Relaxed structures from a DFT study of the gas-phase ligand exchange AlF3 + BCl3 → AlClF2 + BCl2F

They can include metastable forms and fragments. Learned potentials proposed many of the starting structures.

A free molecule (1 B and 3 Cl atoms, singlet), relaxed in ωB97X-D3(BJ):
4
pbc="F F F"
Cl -1.01 0.609 1.277
B 0 -0.001 0.001
Cl -0.011 -1.695 -0.386
Cl 1.02 1.087 -0.892

A free molecule (1 B, 2 Cl and 1 F atoms, singlet), relaxed in ωB97X-D3(BJ):
4
pbc="F F F"
F -0.794 0.459 1.075
B -0.055 0.032 0.074
Cl -0.044 -1.666 -0.313
Cl 0.892 1.175 -0.836

The products' complex (1 Al, 1 B, 3 Cl and 3 F atoms, singlet), relaxed in ωB97X-D3(BJ):
8
pbc="F F F"
Al -1.323 0.216 -0.198
F -0.031 -0.901 0.477
F 1.825 0.167 1.355
F -1.97 -0.502 -1.521
Cl -2.495 0.969 1.326
B 1.293 -0.243 0.215
Cl 2.244 -1.134 -0.964
Cl 0.456 1.429 -0.69

An intermediate (1 Al, 1 B, 3 Cl and 3 F atoms, singlet), relaxed in ωB97X-D3(BJ):
8
pbc="F F F"
Al -0.415 -0.878 1.014
F -1.796 -0.532 1.821
F 0.291 -2.353 1.083
F -0.594 -0.375 -0.732
Cl 1.035 0.785 0.998
B 0.352 0.781 -0.946
Cl -0.544 2.266 -1.233
Cl 1.672 0.308 -2.006
